Relaxed point defects in Zr3Al3C5 (P63/mmc)

Each is one defect in a periodic cell, named by the atoms that it adds and removes. Nearby atoms may have rearranged, and its site needn't be the most stable one. Unless it was free, the lattice is the bulk crystal's, which may come from another functional.

One C vacancy (Al42C69Zr42), relaxed in r2SCAN:
153
Lattice="-8.3711 -2.8998 0 6.6969 -5.7997 0 0 0 27.6382" pbc="T T T"
Zr 3.361 -5.786 0.002
Zr -5.041 -2.896 0.002
Zr -1.668 -2.918 0.002
Zr 1.674 -2.9 0.009
C 1.643 -6.763 1.384
C -3.336 -3.895 1.384
C -0.02 -3.876 1.388
C 3.367 -3.879 1.388
C -6.695 -3.844 1.388
C -1.656 -0.941 1.384
Zr -5.002 -4.847 2.639
Zr 1.651 -4.844 2.639
Zr -3.348 -1.933 2.613
Zr 0.002 -1.908 2.639
Zr 0.092 -7.794 2.709
Zr 4.924 -4.883 2.709
Zr -1.668 -4.723 2.709
C 3.365 -5.797 4.149
C -5.033 -2.887 4.149
C -1.68 -2.915 4.149
C 1.674 -2.9 4.17
C -3.367 -5.795 4.28
C 0.014 -5.786 4.28
C 0.005 -0.018 4.28
Al -1.674 -6.766 4.866
Al 1.728 -6.775 4.922
Al -6.654 -3.911 4.927
Al 3.289 -3.881 4.927
Al -3.368 -3.815 4.922
Al 0.017 -3.808 4.927
Al -1.709 -1.009 4.922
Al -3.348 -5.799 6.757
Al 0.001 -5.8 6.757
Al -0.001 0 6.757
C -1.674 -6.766 6.893
C 1.679 -6.763 6.916
C -6.697 -3.865 6.921
C -3.353 -3.864 6.916
C -0.001 -3.867 6.921
C 3.349 -3.867 6.921
C -1.674 -0.972 6.916
Al 3.353 -5.799 7.098
Al -5.026 -2.896 7.098
Al -1.676 -2.904 7.098
Al 1.674 -2.9 7.083
Al -1.674 -6.766 8.893
Al 1.629 -6.737 8.929
Al -3.351 -3.92 8.929
Al 0.003 -3.923 8.932
Al -6.747 -3.841 8.932
Al 3.396 -3.836 8.932
Al -1.626 -0.942 8.929
C 3.353 -5.794 9.537
C -5.029 -2.899 9.537
C -1.672 -2.906 9.537
C 1.674 -2.9 9.547
C -1.677 -8.681 9.662
C -3.332 -5.807 9.662
C -0.015 -5.811 9.662
Zr -0.012 -7.726 11.19
Zr -5.024 -4.835 11.191
Zr -1.674 -4.847 11.19
Zr 1.673 -4.831 11.191
Zr 5.035 -4.826 11.19
Zr -3.348 -1.933 11.168
Zr 0.002 -1.933 11.191
C -1.674 -6.766 12.442
C 1.682 -6.767 12.425
C -6.699 -3.872 12.434
C -3.352 -3.859 12.425
C 0.005 -3.866 12.434
C 3.345 -3.862 12.434
C -1.679 -0.973 12.425
Zr -3.351 -5.8 13.821
Zr 0.001 -5.798 13.821
Zr 3.349 -5.801 13.818
Zr -5.022 -2.899 13.818
Zr -1.676 -2.899 13.818
Zr 1.674 -2.9 13.828
Zr 0.002 -0.002 13.821
C 0.006 -7.737 15.201
C -5.021 -4.833 15.212
C -1.674 -4.826 15.201
C 1.673 -4.834 15.212
C 5.016 -4.837 15.201
C -3.348 -1.933 15.211
C -0.001 -1.932 15.212
Zr -1.674 -6.766 16.445
Zr 1.664 -6.765 16.455
Zr -6.696 -3.86 16.464
Zr -3.344 -3.876 16.455
Zr -0.006 -3.869 16.464
Zr 3.353 -3.87 16.464
Zr -1.668 -0.958 16.455
C -1.675 -8.689 17.981
C -3.338 -5.804 17.981
C -0.009 -5.806 17.981
C 3.351 -5.789 18.081
C -5.033 -2.903 18.081
C -1.666 -2.908 18.081
C 1.674 -2.9 18.067
Al -0.039 -7.712 18.731
Al -4.988 -4.86 18.719
Al -1.673 -4.877 18.731
Al 1.633 -4.849 18.719
Al 5.06 -4.81 18.731
Al -3.348 -1.933 18.698
Al 0.006 -1.889 18.719
Al 3.35 -5.798 20.596
Al -5.025 -2.899 20.596
Al -1.674 -2.903 20.596
Al 1.674 -2.9 20.631
C -0.001 -7.733 20.732
C -5.022 -4.832 20.724
C -1.673 -4.834 20.732
C 1.675 -4.834 20.724
C 5.023 -4.832 20.732
C -3.348 -1.933 20.715
C -0.001 -1.933 20.724
Al -3.348 -5.798 20.875
Al 0.001 -5.801 20.875
Al -0.001 0 20.875
Al 0.032 -7.755 22.741
Al 4.987 -4.85 22.741
Al -5.056 -4.809 22.727
Al -1.671 -4.794 22.741
Al 1.712 -4.816 22.727
Al -0.004 -1.974 22.727
Al -3.348 -1.933 22.709
C -3.358 -5.79 23.363
C 0.013 -5.796 23.363
C -0.003 -0.013 23.363
C 3.345 -5.807 23.468
C -5.014 -2.899 23.468
C -1.679 -2.893 23.468
C 1.674 -2.9 23.454
Zr -1.674 -6.766 24.999
Zr 1.687 -6.771 24.98
Zr -6.683 -3.883 24.993
Zr -3.351 -3.853 24.98
Zr 3.327 -3.87 24.993
Zr 0.008 -3.846 24.993
Zr -1.684 -0.975 24.98
C -0.008 -7.715 26.25
C -1.685 -4.849 26.25
C 5.042 -4.835 26.25
C -3.348 -1.933 26.247
C -5.005 -4.839 26.271
C 1.661 -4.845 26.271
C -0.004 -1.915 26.271
Zr -3.411 -5.752 27.59
Zr 0.073 -5.77 27.59
Zr -0.01 -0.078 27.59
